Relaxed point defects in CaBaSi (P4/nmm)

Each is one defect in a periodic cell, named by the atoms that it adds and removes. Nearby atoms may have rearranged, and its site needn't be the most stable one. Unless it was free, the lattice is the bulk crystal's, which may come from another functional.

Ba in place of one Si atom (Ba17Ca16Si15, charge -2), relaxed in r2SCAN+rVV10:
48
Lattice="0 10.0633 -7.8916 10.0633 0 -7.8916 -10.0633 0 -7.8916" pbc="T T T"
Ba -1.642 8.345 -20.513
Ba 1.28 6.301 -18.65
Si -1.265 3.868 -17.571
Si -6.168 8.793 -17.646
Si 3.799 8.84 -17.417
Si -1.186 8.876 -17.365
Ca 1.227 3.744 -15.847
Ca -3.724 3.799 -15.795
Ca -1.241 6.297 -15.81
Ca 3.766 6.274 -15.814
Ca -3.735 8.833 -15.802
Ca 6.315 8.811 -15.759
Ca -6.316 6.406 -15.728
Ca 1.297 8.823 -15.749
Si -3.753 6.314 -14.079
Si 1.269 6.283 -14.135
Si -8.85 6.687 -14.067
Si 6.225 6.236 -14.042
Ba 0.912 0.279 -13.383
Ba -1.229 8.785 -13.011
Ba 3.755 8.769 -12.955
Ba -6.072 3.758 -12.88
Ba 3.754 3.792 -12.851
Ba -6.167 8.678 -12.851
Ba -1.319 3.751 -12.848
Ba 6.003 1.176 -10.856
Ba 1.231 6.123 -10.901
Ba -3.59 1.172 -10.784
Ba -3.677 6.33 -10.774
Ba 6.082 6.196 -10.703
Ba 1.283 1.361 -10.326
Si -1.385 8.773 -9.82
Si -6.318 3.771 -9.625
Si 3.758 3.843 -9.481
Si -1.215 3.863 -9.519
Ca 1.234 8.772 -8.381
Ca 8.685 1.23 -8.25
Ca -6.261 1.207 -7.99
Ca -3.8 3.781 -7.951
Ca -1.271 6.397 -7.888
Ca -1.231 1.335 -7.847
Ca 3.839 1.306 -7.813
Ca 1.255 3.981 -7.715
Si -3.77 1.293 -6.239
Si 6.411 1.265 -6.192
Si 1.298 1.376 -6.234
Ba -1.479 3.711 -5.031
Ba 1.332 1.33 -3.005

Ba in place of one Si atom (Ba17Ca16Si15, charge -4), relaxed in r2SCAN+rVV10:
48
Lattice="0 10.0633 -7.8916 10.0633 0 -7.8916 -10.0633 0 -7.8916" pbc="T T T"
Ba -1.655 8.348 -20.488
Ba 1.303 6.26 -18.655
Si -6.135 8.758 -17.665
Si -1.259 3.868 -17.548
Si -1.202 8.881 -17.36
Si 3.82 8.859 -17.415
Ca 1.224 3.725 -15.759
Ca -3.719 3.79 -15.772
Ca -1.24 6.313 -15.811
Ca 3.766 6.279 -15.796
Ca -3.745 8.824 -15.805
Ca 1.297 8.83 -15.783
Ca 6.336 8.818 -15.754
Ca -6.313 6.39 -15.728
Si 1.269 6.324 -14.152
Si -3.755 6.31 -14.089
Si 6.241 6.254 -14.08
Ba 0.91 0.252 -13.433
Ba 3.695 8.811 -12.97
Ba -1.202 8.85 -13.019
Ba 3.784 3.718 -12.815
Ba -6.125 3.832 -12.84
Ba -1.335 3.846 -12.824
Ba -6.163 8.686 -12.848
Ba 6.096 1.149 -10.865
Ba 1.222 6.089 -10.905
Ba -3.673 1.223 -10.812
Ba -3.723 6.351 -10.791
Ba 6.07 6.155 -10.727
Ba 1.27 1.346 -10.356
Si -1.382 8.761 -9.825
Si -6.334 3.766 -9.587
Si 3.769 3.842 -9.465
Si -1.207 3.856 -9.491
Ca 1.253 8.745 -8.413
Ca 8.734 1.23 -8.232
Ca -6.297 1.181 -8.01
Ca -3.803 3.784 -7.942
Ca -1.263 6.395 -7.887
Ca -1.249 1.33 -7.846
Ca 3.847 1.317 -7.808
Ca 1.26 3.943 -7.713
Si 1.291 1.34 -6.257
Si -3.784 1.284 -6.247
Si 6.428 1.272 -6.199
Si 1.222 6.628 -6.165
Ba -1.432 3.736 -5.01
Ba 1.298 1.385 -3.038

Ba in place of one Si atom (Ba17Ca16Si15, charge +1, atomic moments summing to 1 μB), relaxed in r2SCAN+rVV10:
48
Lattice="0 10.0633 -7.8916 10.0633 0 -7.8916 -10.0633 0 -7.8916" pbc="T T T"
Ba -1.206 8.88 -20.835
Ba 1.26 6.54 -18.733
Si -1.408 3.798 -17.62
Si -1.295 8.776 -17.393
Si 3.707 8.762 -17.443
Ca 1.208 3.864 -16.234
Ca 6.306 8.816 -15.858
Ca 3.765 6.252 -15.82
Ca -3.871 8.767 -15.768
Ca -1.289 6.212 -15.745
Ca 1.222 8.659 -15.623
Si 1.275 5.995 -14.078
Si -3.812 6.243 -14.05
Si 6.355 6.39 -14.048
Ba 2.059 1.868 -13.346
Ba -6.349 3.737 -12.957
Ba 3.917 8.873 -12.964
Ba -1.328 3.815 -12.922
Ba -6.185 8.599 -12.893
Ba -1.406 8.738 -12.875
Ba 4.207 4.393 -12.672
Ba -3.517 1.302 -10.871
Ba 6.14 1.309 -10.778
Ba 1.233 6.205 -10.773
Ba -3.785 6.179 -10.733
Ba 6.513 6.488 -10.695
Ba 1.124 1.129 -10.273
Si 3.787 8.613 -9.769
Si -6.249 3.803 -9.731
Si 3.663 3.657 -9.574
Si -1.234 8.794 -9.634
Si -1.351 3.735 -9.543
Ca -6.195 1.168 -8.39
Ca 8.775 1.308 -8.031
Ca 3.747 6.197 -7.958
Ca 1.333 8.756 -7.998
Ca 3.743 1.202 -7.854
Ca 6.226 3.749 -7.931
Ca -3.854 3.76 -7.858
Ca 1.179 3.751 -7.87
Ca -1.262 6.307 -7.916
Ca -1.438 1.237 -7.747
Si -4.114 1.243 -6.182
Si 1.156 1.191 -6.237
Si 6.306 1.241 -6.246
Si 1.248 6.28 -6.225
Ba -1.208 3.901 -5.046
Ba 1.143 1.13 -3.009

Ba in place of one Si atom (Ba17Ca16Si15, charge -1, atomic moments summing to 0.3 μB), relaxed in r2SCAN+rVV10:
48
Lattice="0 10.0633 -7.8916 10.0633 0 -7.8916 -10.0633 0 -7.8916" pbc="T T T"
Ba -1.758 8.373 -20.541
Ba 1.272 6.296 -18.658
Si -6.124 8.771 -17.666
Si -1.275 3.886 -17.586
Si 3.795 8.838 -17.431
Si -1.184 8.876 -17.401
Ca 1.214 3.747 -15.843
Ca -3.726 3.801 -15.77
Ca -1.241 6.31 -15.807
Ca 3.758 6.273 -15.815
Ca -3.718 8.826 -15.811
Ca 1.294 8.816 -15.756
Ca 6.293 8.803 -15.78
Ca -6.297 6.395 -15.728
Si -3.752 6.316 -14.068
Si 1.269 6.273 -14.131
Si -8.848 6.692 -14.066
Si 6.212 6.229 -14.036
Ba 0.834 0.332 -13.351
Ba -1.212 8.792 -12.964
Ba 3.742 8.773 -12.97
Ba 3.763 3.745 -12.892
Ba -6.095 3.772 -12.885
Ba -1.278 3.777 -12.87
Ba -6.102 8.698 -12.876
Ba 1.231 6.064 -10.881
Ba -3.588 1.224 -10.808
Ba 6.052 1.174 -10.832
Ba -3.69 6.296 -10.776
Ba 6.082 6.158 -10.688
Ba 1.286 1.428 -10.277
Si -1.355 8.782 -9.746
Si -6.323 3.771 -9.631
Si 3.763 3.843 -9.484
Si -1.227 3.862 -9.503
Ca 1.308 8.723 -8.416
Ca 8.682 1.283 -8.251
Ca -6.251 1.184 -8.025
Ca -3.811 3.782 -7.944
Ca -1.276 6.38 -7.878
Ca -1.261 1.32 -7.837
Ca 3.838 1.3 -7.807
Ca 1.26 3.976 -7.697
Si 6.421 1.247 -6.198
Si -3.791 1.289 -6.218
Si 1.28 1.354 -6.238
Ba -1.452 3.71 -5.033
Ba 1.333 1.371 -3.021

Ca in place of one Si atom (Ba16Ca17Si15, charge +2, atomic moments summing to 0.5 μB), relaxed in r2SCAN+rVV10:
48
Lattice="0 10.0633 -7.8916 10.0633 0 -7.8916 -10.0633 0 -7.8916" pbc="T T T"
Ba -1.668 8.391 -20.722
Ba 1.219 6.385 -18.661
Si -1.246 3.892 -17.582
Si -6.173 8.815 -17.579
Si -1.172 8.887 -17.503
Si 3.803 8.843 -17.443
Ca -3.709 3.803 -15.784
Ca 1.213 3.819 -15.847
Ca 3.756 6.271 -15.797
Ca -6.259 6.352 -15.786
Ca -1.236 6.352 -15.813
Ca -3.712 8.827 -15.811
Ca 6.297 8.791 -15.78
Ca 1.303 8.815 -15.737
Si 1.258 6.291 -14.096
Si 6.225 6.226 -14.025
Si -3.75 6.318 -14.047
Ca 0.746 0.771 -13.578
Ba 3.736 3.74 -12.898
Ba -6.209 3.858 -12.861
Ba -1.44 3.984 -12.867
Ba -6.106 8.623 -12.87
Ba 3.697 8.684 -12.91
Ba -1.218 8.855 -12.93
Ba 6.004 1.219 -10.854
Ba 1.227 6.013 -10.85
Ba -3.668 1.219 -10.77
Ba 6.151 6.148 -10.709
Ba -3.754 6.317 -10.701
Ba 1.377 1.373 -10.301
Si -1.338 8.719 -9.705
Si -6.3 3.761 -9.602
Si -1.215 3.798 -9.552
Si 3.792 3.79 -9.507
Ca 8.663 1.269 -8.359
Ca 1.268 8.664 -8.349
Ca -6.241 1.214 -7.958
Ca -3.79 3.756 -7.907
Ca -1.271 6.292 -7.891
Ca -1.246 1.3 -7.846
Ca 3.92 1.28 -7.734
Ca 1.281 3.916 -7.732
Si -3.771 1.259 -6.207
Si 1.328 1.324 -6.221
Si 6.581 1.254 -6.184
Si 1.254 6.574 -6.183
Ba -1.384 3.696 -5.02
Ba 1.375 1.369 -2.969

Ca in place of one Si atom (Ba16Ca17Si15, charge +4), relaxed in r2SCAN+rVV10:
48
Lattice="0 10.0633 -7.8916 10.0633 0 -7.8916 -10.0633 0 -7.8916" pbc="T T T"
Ba -1.664 8.395 -20.724
Ba 1.251 6.489 -18.686
Si -1.276 3.85 -17.576
Si -6.212 8.788 -17.575
Si -1.167 8.897 -17.49
Si 3.767 8.864 -17.469
Ca 1.239 3.864 -15.99
Ca -3.737 3.798 -15.784
Ca -6.266 6.328 -15.782
Ca -1.251 6.333 -15.847
Ca 3.764 6.281 -15.817
Ca -3.731 8.815 -15.841
Ca 6.286 8.789 -15.801
Ca 1.286 8.744 -15.669
Si 1.251 6.18 -14.088
Si 6.227 6.227 -14.03
Si -3.75 6.315 -14.044
Ca 0.77 0.783 -13.496
Ba 3.845 3.845 -12.953
Ba -6.216 3.839 -12.858
Ba -1.459 4.023 -12.906
Ba -6.051 8.608 -12.911
Ba 3.755 8.725 -12.891
Ba -1.259 8.799 -12.899
Ba -3.566 1.241 -10.793
Ba 6.061 1.247 -10.831
Ba 1.257 6.052 -10.827
Ba 6.167 6.164 -10.698
Ba -3.769 6.294 -10.69
Ba 1.347 1.348 -10.065
Si -1.324 8.743 -9.683
Si -6.279 3.786 -9.638
Si -1.194 3.764 -9.578
Si 3.77 3.772 -9.537
Ca 8.638 1.263 -8.309
Ca 1.262 8.643 -8.308
Ca -6.201 1.239 -8.097
Ca -3.782 3.764 -7.93
Ca -1.276 6.286 -7.915
Ca -1.319 1.285 -7.776
Ca 3.931 1.273 -7.714
Ca 1.275 3.933 -7.708
Si 6.559 1.246 -6.186
Si -3.882 1.255 -6.198
Si 1.3 1.3 -6.239
Si 1.241 6.562 -6.189
Ba -1.344 3.759 -4.997
Ba 1.32 1.321 -3.005

Ca in place of one Si atom (Ba16Ca17Si15, charge -2), relaxed in r2SCAN+rVV10:
48
Lattice="0 10.0633 -7.8916 10.0633 0 -7.8916 -10.0633 0 -7.8916" pbc="T T T"
Ba -1.783 8.542 -20.568
Ba 1.232 6.282 -18.663
Si -6.05 8.816 -17.713
Si -1.26 3.794 -17.52
Si -1.222 8.843 -17.369
Si 3.747 8.847 -17.415
Ca 1.248 3.675 -15.793
Ca -3.759 3.776 -15.785
Ca -1.238 6.261 -15.778
Ca 3.749 6.27 -15.816
Ca -3.721 8.842 -15.765
Ca 1.258 8.819 -15.76
Ca 6.229 8.823 -15.783
Ca -6.307 6.461 -15.743
Si -3.752 6.28 -14.058
Si 1.275 6.252 -14.149
Si 6.214 6.252 -14.021
Si -8.812 6.903 -14.048
Ca 1.17 0.167 -13.673
Ba -1.19 8.81 -12.967
Ba 3.698 8.786 -13
Ba 3.816 3.707 -12.868
Ba -6.065 3.797 -12.891
Ba -1.325 3.723 -12.836
Ba -5.939 8.582 -12.731
Ba 1.235 6.056 -10.954
Ba -3.702 1.23 -10.822
Ba 6.136 1.18 -10.794
Ba 6.138 6.207 -10.689
Ba -3.639 6.271 -10.736
Ba 1.257 1.431 -10.399
Si -1.44 8.802 -9.738
Si -6.297 3.77 -9.614
Si -1.216 3.897 -9.505
Si 3.714 3.879 -9.487
Ca 1.308 8.724 -8.614
Ca -6.229 1.173 -8.014
Ca 8.757 1.209 -8.049
Ca -1.265 1.32 -7.876
Ca -3.786 3.789 -7.913
Ca 3.755 1.328 -7.842
Ca -1.258 6.439 -7.837
Ca 1.248 4.02 -7.687
Si 1.227 1.363 -6.252
Si -3.759 1.314 -6.173
Si 6.263 1.265 -6.196
Ba -1.45 3.708 -5.003
Ba 1.325 1.436 -3.024

Ca in place of one Si atom (Ba16Ca17Si15, charge +3, atomic moments summing to 0.3 μB), loosely relaxed in r2SCAN+rVV10:
48
Lattice="0 10.0633 -7.8916 10.0633 0 -7.8916 -10.0633 0 -7.8916" pbc="T T T"
Ba -1.654 8.404 -20.726
Ba 1.23 6.433 -18.671
Si -1.258 3.871 -17.58
Si -6.191 8.805 -17.58
Si -1.173 8.892 -17.488
Si 3.777 8.856 -17.467
Ca 1.237 3.813 -15.92
Ca -3.721 3.797 -15.784
Ca -6.268 6.343 -15.781
Ca -1.239 6.332 -15.83
Ca 3.758 6.275 -15.811
Ca -3.732 8.827 -15.824
Ca 6.291 8.79 -15.795
Ca 1.29 8.775 -15.691
Si 1.26 6.218 -14.091
Si 6.229 6.23 -14.03
Si -3.745 6.32 -14.042
Ca 0.797 0.806 -13.548
Ba -6.215 3.835 -12.874
Ba 3.82 3.823 -12.907
Ba -1.449 3.983 -12.896
Ba -6.092 8.616 -12.902
Ba 3.725 8.712 -12.907
Ba -1.254 8.807 -12.925
Ba -3.617 1.218 -10.779
Ba 6.055 1.229 -10.839
Ba 1.239 6.047 -10.837
Ba 6.175 6.172 -10.707
Ba -3.762 6.299 -10.689
Ba 1.347 1.349 -10.154
Si -1.341 8.723 -9.707
Si -6.29 3.775 -9.626
Si -1.204 3.774 -9.575
Si 3.786 3.788 -9.505
Ca 8.676 1.258 -8.329
Ca 1.257 8.68 -8.328
Ca -6.252 1.237 -8.03
Ca -3.789 3.76 -7.923
Ca -1.274 6.291 -7.909
Ca -1.29 1.289 -7.795
Ca 3.925 1.281 -7.724
Ca 1.282 3.928 -7.718
Si 6.572 1.249 -6.187
Si -3.849 1.265 -6.2
Si 1.314 1.314 -6.234
Si 1.244 6.576 -6.188
Ba -1.357 3.729 -5.013
Ba 1.326 1.326 -2.976

Ca in place of one Si atom (Ba16Ca17Si15, charge -1, atomic moments summing to 0.3 μB), relaxed in r2SCAN+rVV10:
48
Lattice="0 10.0633 -7.8916 10.0633 0 -7.8916 -10.0633 0 -7.8916" pbc="T T T"
Ba -1.788 8.551 -20.616
Ba 1.262 6.302 -18.676
Si -6.081 8.797 -17.715
Si -1.278 3.796 -17.529
Si 3.731 8.843 -17.412
Si -1.212 8.85 -17.419
Ca 1.227 3.717 -15.805
Ca -3.763 3.783 -15.785
Ca -1.246 6.276 -15.798
Ca 3.747 6.261 -15.816
Ca -3.704 8.837 -15.797
Ca 1.25 8.815 -15.767
Ca 6.218 8.811 -15.8
Ca -6.3 6.473 -15.722
Si -3.733 6.283 -14.065
Si 1.258 6.252 -14.143
Si 6.215 6.246 -14.034
Si -8.832 6.858 -14.045
Ca 1.208 0.169 -13.578
Ba -1.17 8.787 -12.968
Ba 3.671 8.797 -12.995
Ba -1.303 3.676 -12.863
Ba 3.814 3.714 -12.868
Ba -6.074 3.814 -12.872
Ba -5.858 8.626 -12.755
Ba 1.235 6.075 -10.924
Ba -3.73 1.241 -10.798
Ba 6.149 1.184 -10.768
Ba -3.624 6.229 -10.76
Ba 6.108 6.209 -10.684
Ba 1.287 1.439 -10.375
Si -1.443 8.793 -9.775
Si -6.313 3.748 -9.617
Si -1.211 3.895 -9.52
Si 3.717 3.893 -9.478
Ca 1.282 8.759 -8.526
Ca 8.725 1.194 -8.058
Ca -6.217 1.154 -8.008
Ca -1.263 1.322 -7.88
Ca -3.795 3.789 -7.923
Ca 3.766 1.328 -7.828
Ca -1.271 6.439 -7.842
Ca 1.253 4.016 -7.684
Si -3.764 1.306 -6.186
Si 6.276 1.26 -6.195
Si 1.23 1.371 -6.242
Ba -1.444 3.713 -5.003
Ba 1.322 1.43 -3.011

One Si vacancy (Ba38Ca38Si37, charge +2), relaxed in r2SCAN+rVV10:
113
Lattice="-10.0633 10.0633 -7.8916 0 -15.0949 -7.8916 -5.0316 -5.0316 15.7832" pbc="T T T"
Ba -8.805 -3.773 -10.812
Ba -8.807 1.263 -10.738
Si -11.302 -6.274 -9.62
Si -6.3 -6.274 -9.621
Ca -1.304 -13.838 -7.93
Ca -3.78 -11.325 -7.887
Ca -6.292 -8.802 -7.893
Ca -8.804 -6.287 -7.887
Ca -3.779 -6.289 -7.889
Ca -11.318 -3.771 -7.888
Ca -6.292 -3.771 -7.891
Ca -8.806 -1.254 -7.886
Ca -8.808 3.789 -7.877
Si -8.802 -8.808 -6.172
Si -3.773 -8.807 -6.157
Si -8.804 -3.772 -6.17
Si -3.773 -3.779 -6.163
Si -8.809 1.27 -6.168
Si -8.806 6.341 -6.161
Ba -6.306 -11.313 -5.02
Ba -1.405 -11.163 -4.999
Ba -11.321 -6.29 -5.026
Ba -6.301 -6.272 -5.036
Ba -6.291 -1.259 -5.03
Ba -11.32 -1.248 -5.028
Ba -11.33 3.743 -5.006
Ba -6.29 3.75 -5.019
Ba -13.837 -8.816 -2.911
Ba -8.775 -8.802 -2.882
Ba -8.797 -3.755 -2.87
Ba -3.795 -3.78 -2.865
Ba -8.805 1.252 -2.858
Ba -3.808 1.256 -2.882
Ba -3.76 -13.833 -2.849
Ba -3.836 -8.746 -2.835
Ba -8.811 6.293 -2.85
Si -11.338 -11.299 -1.695
Si -6.294 -11.311 -1.714
Si -1.245 -11.33 -1.726
Si -11.337 -6.31 -1.696
Si -6.29 -6.289 -1.713
Si -1.265 -6.282 -1.713
Si -11.319 -1.267 -1.713
Si -6.286 -1.261 -1.715
Si -1.237 -1.236 -1.695
Si -11.321 3.768 -1.707
Si -6.277 3.77 -1.713
Ca -3.766 -16.349 -0.008
Ca -6.286 -13.836 0.007
Ca -8.798 -11.322 -0.008
Ca -3.772 -11.319 0
Ca -11.272 -8.805 -0.04
Ca -6.306 -8.807 0.026
Ca -1.261 -8.803 -0.004
Ca -8.796 -6.285 -0.008
Ca -3.778 -6.286 0.026
Ca -13.835 -6.244 -0.042
Ca -11.313 -3.769 -0.01
Ca -6.29 -3.775 0.015
Ca -1.263 -3.782 -0.01
Ca -13.832 -1.277 0.021
Ca -8.797 -1.258 0.014
Ca -3.779 -1.263 -0.011
Ca -11.316 1.249 0.008
Ca -6.276 1.255 0.012
Ca -8.799 3.767 0.006
Ca -11.314 6.289 -0.005
Si -8.805 -13.831 1.743
Si -3.773 -13.841 1.721
Si -8.857 -8.805 1.733
Si -3.78 -8.807 1.729
Si -13.832 -3.833 1.734
Si -8.803 -3.779 1.744
Si -3.773 -3.769 1.745
Si -13.834 1.238 1.728
Si -8.791 1.251 1.732
Si -3.724 1.25 1.732
Ba -6.269 -16.361 2.863
Ba -11.171 -11.475 2.888
Ba -6.271 -11.333 2.873
Ba -6.285 -6.298 2.887
Ba -11.171 -6.135 2.895
Ba -1.41 -1.417 2.898
Ba -6.287 -1.258 2.884
Ba -11.301 -1.245 2.88
Ba -11.309 3.767 2.87
Ba -8.759 -13.887 5.048
Ba -3.76 -13.8 5.012
Ba -8.813 -8.803 5.04
Ba -3.771 -8.815 5.039
Ba -13.833 1.225 5.013
Ba -8.79 1.248 5.024
Ba -3.819 -3.836 5.067
Ba -8.752 -3.72 5.067
Si -6.271 -16.373 6.196
Si -6.285 -11.333 6.181
Si -11.334 -6.3 6.164
Si -6.288 -6.288 6.187
Si -11.32 -1.25 6.182
Si -6.296 -1.259 6.186
Ca -6.286 -13.83 7.892
Ca -6.288 -8.813 7.896
Ca -8.809 -6.294 7.896
Ca -3.768 -6.302 7.914
Ca -11.325 -3.773 7.889
Ca -6.289 -3.777 7.919
Ca -8.805 -1.254 7.92
Ca -11.318 1.251 7.882
Ca -13.834 3.724 7.852
Si -8.81 -3.779 9.616
Si -3.763 -3.77 9.606
Ba -6.313 -11.3 10.762
Ba -6.303 -6.307 10.762

One interstitial Ca atom (Ba38Ca39Si38, charge +2), relaxed in r2SCAN+rVV10:
115
Lattice="-10.0633 10.0633 -7.8916 0 -15.0949 -7.8916 -5.0316 -5.0316 15.7832" pbc="T T T"
Ba -8.886 1.3 -10.772
Ba -9.364 -3.774 -10.661
Si -6.285 -6.192 -9.767
Si -11.39 -6.281 -9.581
Ca -6.268 -8.747 -7.955
Ca -6.289 -3.775 -7.951
Ca -3.756 -11.302 -7.886
Ca -8.806 -6.261 -7.924
Ca -3.763 -6.255 -7.931
Ca -8.823 -1.291 -7.937
Ca -8.815 3.715 -7.914
Ca -1.206 -13.823 -7.822
Ca -11.417 -3.774 -7.771
Si -8.764 -8.757 -6.185
Si -3.767 -8.762 -6.19
Si -8.812 -3.775 -6.199
Si -3.764 -3.774 -6.193
Si -8.802 1.2 -6.217
Si -8.808 6.204 -6.203
Ba -11.333 3.746 -5.052
Ba -6.283 3.656 -5.066
Ba -6.283 -11.264 -5.035
Ba -1.318 -11.226 -5.017
Ba -11.308 -6.305 -4.99
Ba -6.288 -6.271 -5.021
Ba -6.283 -1.27 -5.039
Ba -11.316 -1.249 -5.037
Ba -8.807 -8.798 -2.856
Ba -8.769 -3.761 -2.885
Ba -3.768 -3.759 -2.873
Ba -8.78 1.278 -2.891
Ba -3.734 1.259 -2.852
Ba -8.872 6.235 -2.868
Ba -3.853 -13.827 -2.846
Ba -13.815 -8.801 -2.826
Ba -3.848 -8.781 -2.841
Si -11.322 -11.329 -1.677
Si -6.354 -11.304 -1.688
Si -1.352 -11.335 -1.697
Si -11.309 -6.276 -1.678
Si -6.324 -6.299 -1.698
Si -1.281 -6.318 -1.733
Si -11.277 -1.185 -1.748
Si -6.252 -1.223 -1.74
Si -1.218 -1.235 -1.681
Si -11.286 3.818 -1.731
Si -6.259 3.819 -1.747
Ca -11.288 -3.68 -0.102
Ca -3.808 -16.36 0.033
Ca -6.33 -13.864 0.007
Ca -3.839 -11.308 0.022
Ca -1.297 -8.829 0.001
Ca -8.816 -6.269 0.037
Ca -3.793 -6.29 -0.007
Ca -1.255 -3.8 -0.022
Ca -6.279 -3.742 -0.025
Ca -13.787 -1.208 0.005
Ca -8.761 -1.198 -0.018
Ca -3.749 -1.238 -0.002
Ca -11.271 1.308 -0.005
Ca -6.257 1.298 -0.012
Ca -8.769 3.809 0.003
Ca -11.317 6.313 0.036
Ca -8.84 -11.328 0.054
Ca -11.316 -8.802 0.068
Ca -6.353 -8.799 0.076
Ca -13.798 -6.278 0.058
Si -8.83 -13.924 1.706
Si -3.814 -8.792 1.737
Si -3.764 -3.767 1.725
Si -13.805 -3.701 1.699
Si -8.78 -3.692 1.693
Si -8.761 1.302 1.724
Si -3.741 1.277 1.735
Si -3.849 -13.838 1.765
Si -13.763 1.294 1.753
Si -13.741 -8.812 1.88
Si -8.903 -8.794 1.881
Ba -11.334 -11.899 2.784
Ba -11.288 -5.722 2.787
Ba -6.261 -1.213 2.842
Ba -6.277 -16.391 2.887
Ba -6.261 -11.399 2.893
Ba -6.224 -6.192 2.87
Ba -1.309 -1.337 2.873
Ba -11.287 -1.152 2.853
Ba -11.294 3.786 2.901
Ca -11.326 -8.815 3.942
Ba -8.726 -13.893 5.025
Ba -3.694 -8.776 5.039
Ba -8.712 -3.717 5.01
Ba -13.875 1.27 5.037
Ba -8.768 1.281 5.024
Ba -3.749 -13.843 5.054
Ba -8.252 -8.78 5.118
Ba -3.761 -3.762 5.063
Si -11.321 -6.402 6.014
Si -11.322 -1.341 6.134
Si -6.244 -16.346 6.214
Si -6.217 -11.293 6.201
Si -6.214 -6.281 6.198
Si -6.298 -1.28 6.164
Ca -11.324 -3.854 7.806
Ca -11.324 1.159 7.773
Ca -6.253 -13.8 7.893
Ca -8.793 -6.316 7.861
Ca -3.723 -6.264 7.918
Ca -6.274 -3.792 7.918
Ca -8.806 -1.316 7.888
Ca -13.814 3.764 7.936
Ca -6.202 -8.784 8.005
Si -8.824 -3.832 9.595
Si -3.767 -3.766 9.658
Ba -6.31 -11.31 10.755
Ba -6.278 -6.259 10.792

Si in place of one Ca atom (Ba38Ca37Si39, charge +2), relaxed in r2SCAN+rVV10:
114
Lattice="-10.0633 10.0633 -7.8916 0 -15.0949 -7.8916 -5.0316 -5.0316 15.7832" pbc="T T T"
Ba -8.805 -3.77 -10.815
Ba -8.805 1.243 -10.77
Si -11.316 -6.279 -9.624
Si -6.296 -6.27 -9.644
Ca -1.237 -13.838 -7.916
Ca -3.77 -11.32 -7.903
Ca -6.295 -8.799 -7.891
Ca -8.808 -6.283 -7.89
Ca -3.783 -6.281 -7.907
Ca -11.32 -3.775 -7.888
Ca -6.297 -3.771 -7.892
Ca -8.809 -1.255 -7.896
Ca -8.813 3.78 -7.886
Si -3.769 -8.806 -6.169
Si -8.817 -3.775 -6.153
Si -3.772 -3.774 -6.185
Si -8.816 1.263 -6.178
Si -8.809 6.309 -6.183
Si -8.818 -8.8 -6.134
Ba -6.312 -11.281 -5.009
Ba -1.32 -11.228 -5.035
Ba -11.309 -6.299 -4.969
Ba -6.315 -6.303 -5.027
Ba -11.315 -1.275 -5.009
Ba -6.273 -1.233 -5.046
Ba -11.312 3.773 -5.009
Ba -6.296 3.762 -5.031
Ba -3.752 -13.84 -2.872
Ba -3.792 -8.773 -2.856
Ba -3.779 -3.763 -2.885
Ba -8.703 -3.72 -2.857
Ba -8.787 1.262 -2.865
Ba -3.784 1.265 -2.862
Ba -8.776 6.307 -2.87
Ba -13.787 -8.806 -2.774
Ba -8.863 -8.802 -2.772
Si -6.308 -11.316 -1.696
Si -1.262 -11.321 -1.737
Si -6.306 -6.288 -1.705
Si -1.266 -6.282 -1.73
Si -11.315 -1.323 -1.708
Si -6.292 -1.253 -1.723
Si -1.24 -1.255 -1.707
Si -11.319 3.758 -1.704
Si -6.29 3.77 -1.714
Si -11.323 -10.95 -1.512
Si -11.325 -6.652 -1.509
Ca -3.764 -16.352 0.015
Ca -6.284 -13.841 0.01
Ca -8.827 -11.3 0
Ca -3.776 -11.318 -0.009
Si -11.322 -8.802 0.005
Ca -6.312 -8.801 -0.021
Ca -1.275 -8.802 -0.001
Ca -13.822 -6.307 0.009
Ca -8.824 -6.305 0.003
Ca -3.778 -6.283 0.001
Ca -11.318 -3.791 0.034
Ca -6.282 -3.769 -0.001
Ca -1.265 -3.775 0
Ca -13.835 -1.261 0.011
Ca -8.799 -1.26 0.026
Ca -3.765 -1.255 -0.014
Ca -11.315 1.242 0.007
Ca -6.272 1.26 0.025
Ca -8.806 3.773 0.016
Ca -11.312 6.29 0.004
Si -13.465 -8.807 1.516
Si -9.175 -8.805 1.517
Si -8.811 -13.812 1.705
Si -3.838 -8.805 1.714
Si -13.844 -3.79 1.7
Si -8.8 -3.794 1.711
Si -3.771 -3.769 1.744
Si -13.83 1.254 1.738
Si -3.701 1.255 1.721
Si -3.774 -13.833 1.75
Si -8.799 1.258 1.75
Ba -6.264 -11.389 2.849
Ba -11.33 -11.269 2.775
Ba -11.325 -6.34 2.776
Ba -6.272 -16.383 2.878
Ba -6.257 -6.203 2.861
Ba -1.293 -1.35 2.865
Ba -6.263 -1.284 2.874
Ba -11.323 -1.23 2.876
Ba -11.321 3.778 2.922
Ba -8.839 -13.817 5.014
Ba -3.835 -13.816 5.05
Ba -8.821 -8.8 4.977
Ba -3.794 -8.799 5.011
Ba -8.824 -3.789 5.019
Ba -13.938 1.224 5.035
Ba -8.706 1.215 5.042
Ba -3.764 -3.779 5.066
Si -6.285 -11.318 6.141
Si -11.331 -6.291 6.14
Si -6.268 -16.356 6.186
Si -6.288 -6.293 6.153
Si -11.325 -1.185 6.174
Si -6.288 -1.245 6.174
Ca -6.299 -13.832 7.872
Ca -6.293 -8.804 7.886
Ca -8.809 -6.292 7.877
Ca -3.766 -6.292 7.909
Ca -11.33 -3.755 7.872
Ca -6.289 -3.771 7.884
Ca -8.806 -1.249 7.906
Ca -11.327 1.281 7.916
Ca -13.821 3.792 7.893
Si -8.812 -3.773 9.604
Si -3.757 -3.774 9.642
Ba -6.321 -11.33 10.743
Ba -6.278 -6.26 10.766
